Relaxed point defects in ZrPd2 (I4/mmm)

Each is one defect in a periodic cell, named by the atoms that it adds and removes. Nearby atoms may have rearranged, and its site needn't be the most stable one. Unless it was free, the lattice is the bulk crystal's, which may come from another functional.

One Pd vacancy (Pd31Zr16), relaxed in r2SCAN:
47
Lattice="6.886 6.886 0 0 -6.886 8.688 13.772 -13.772 17.3761" pbc="T T T"
Pd 3.437 0 2.929
Pd 6.886 3.449 2.929
Zr 1.72 -1.72 4.323
Zr 5.166 -1.72 4.344
Zr 5.166 1.72 4.344
Zr 8.606 1.72 4.344
Pd 3.443 -3.443 5.733
Pd 6.886 0 5.777
Pd 1.73 -5.156 7.286
Pd 5.167 -5.167 7.261
Pd 5.156 -1.73 7.286
Pd 8.616 -1.73 7.286
Zr 6.886 -3.446 8.686
Zr 10.329 -3.443 8.705
Zr 6.886 0 8.682
Zr 10.332 0 8.686
Pd 5.168 -5.168 10.093
Pd 8.604 -5.168 10.093
Pd 8.565 -1.679 10.126
Pd 12.054 -1.718 10.093
Pd 6.886 -6.886 11.618
Pd 10.335 -6.886 11.617
Pd 10.329 -3.443 11.6
Pd 13.772 -3.449 11.617
Zr 8.606 -8.606 13.032
Zr 12.052 -5.166 13.011
Pd 13.772 -6.886 14.326
Pd 6.886 -10.32 14.437
Pd 10.329 -10.329 14.421
Pd 10.32 -6.886 14.437
Pd 8.605 -12.053 15.95
Pd 12.053 -8.605 15.95
Pd 15.491 -8.605 15.95
Pd 12.042 -12.042 15.974
Zr 13.772 -10.326 17.375
Zr 17.215 -10.329 17.393
Zr 13.772 -6.886 17.363
Zr 17.212 -6.886 17.375
Pd 12.093 -12.093 18.814
Pd 15.451 -12.093 18.814
Pd 15.49 -8.604 18.781
Pd 18.979 -8.565 18.814
Pd 17.215 -10.329 20.288
Zr 12.052 -15.492 21.699
Zr 15.492 -12.052 21.699
Pd 13.772 -17.224 23.125
Pd 17.224 -13.772 23.125
